Relaxed structures: In0.875Ga0.125As/In0.8125Al0.0625Ga0.125As on InP(001)

Each layer is strained to the substrate's lattice, and an alloy is one quasirandom cell.

A superlattice of the two layers (Al2As48Ga6In40), relaxed in r2SCAN:
96
Lattice="8.3226 0 0 0 8.3226 0 0 0 36.9579" pbc="T T T"
In 4.17 0.026 0.741
In 8.312 0.031 0.678
In 8.314 4.139 0.736
Ga 4.172 4.141 0.754
As 2.173 4.124 2.205
As 6.15 4.157 2.218
As 2.062 0.039 2.273
As 6.26 0.007 2.286
In 6.229 2.099 3.835
In 2.091 6.227 3.78
In 6.229 6.226 3.815
In 2.094 2.099 3.879
As 4.185 2.08 5.45
As 8.3 2.089 5.429
As 0.006 6.233 5.365
As 4.152 6.245 5.383
In 4.185 4.19 6.986
In 8.297 4.187 6.982
In 4.182 8.296 6.99
In 8.296 8.296 6.987
As 2.086 0.002 8.53
As 2.078 4.163 8.51
As 6.244 4.263 8.607
As 6.229 8.221 8.627
In 2.1 2.095 10.087
In 6.228 2.092 10.087
In 2.096 6.232 10.085
Ga 6.229 6.229 10.091
As 8.227 6.256 11.525
As 0.004 2.063 11.626
As 4.256 6.157 11.591
As 4.163 2.174 11.692
Ga 4.183 4.191 13.099
In 8.309 4.189 13.12
In 4.179 8.298 13.124
In 8.305 8.292 13.176
As 2.191 4.207 14.557
As 6.138 4.171 14.586
As 2.107 8.291 14.708
As 6.215 8.317 14.739
In 2.132 2.135 16.173
In 6.193 2.133 16.223
In 6.193 6.193 16.242
In 2.135 6.197 16.271
As 0.014 2.111 17.702
As 8.309 6.218 17.76
As 4.148 2.187 17.855
As 4.184 6.132 17.914
In 4.177 0.019 19.335
In 8.303 0.024 19.277
In 8.307 4.141 19.331
Ga 4.175 4.136 19.354
As 6.152 4.058 20.849
As 2.171 4.168 20.779
As 2.062 8.308 20.845
As 6.257 0.103 20.916
In 6.231 6.226 22.35
In 2.09 2.093 22.364
Al 6.227 2.093 22.351
In 2.094 6.221 22.405
As 4.265 2.078 23.826
As 8.215 2.093 23.807
As 8.298 6.235 23.942
As 4.188 6.243 23.963
In 4.199 0.044 25.471
In 8.278 0.046 25.467
In 4.203 4.116 25.466
In 8.28 4.12 25.462
As 2.086 0.006 26.997
As 2.078 4.149 26.976
As 6.228 0.102 27.119
As 6.244 4.058 27.1
In 2.095 2.089 28.563
Ga 6.229 2.093 28.57
In 2.102 6.226 28.567
In 6.23 6.23 28.566
As 8.223 2.067 29.996
As 4.26 2.163 30.06
As 8.316 6.259 30.114
As 4.179 6.143 30.179
In 4.201 0.03 31.6
Ga 4.209 4.114 31.579
In 8.285 4.124 31.598
In 8.271 0.042 31.654
As 2.19 4.126 32.983
As 2.1 0.015 33.132
As 6.139 4.059 33.123
As 6.205 0.1 33.273
In 2.134 6.185 34.605
In 2.127 2.122 34.656
Al 6.192 2.126 34.661
In 6.195 6.195 34.662
As 8.223 2.114 36.044
As 0.021 6.219 36.133
As 4.258 2.189 36.198
As 4.146 6.138 36.283
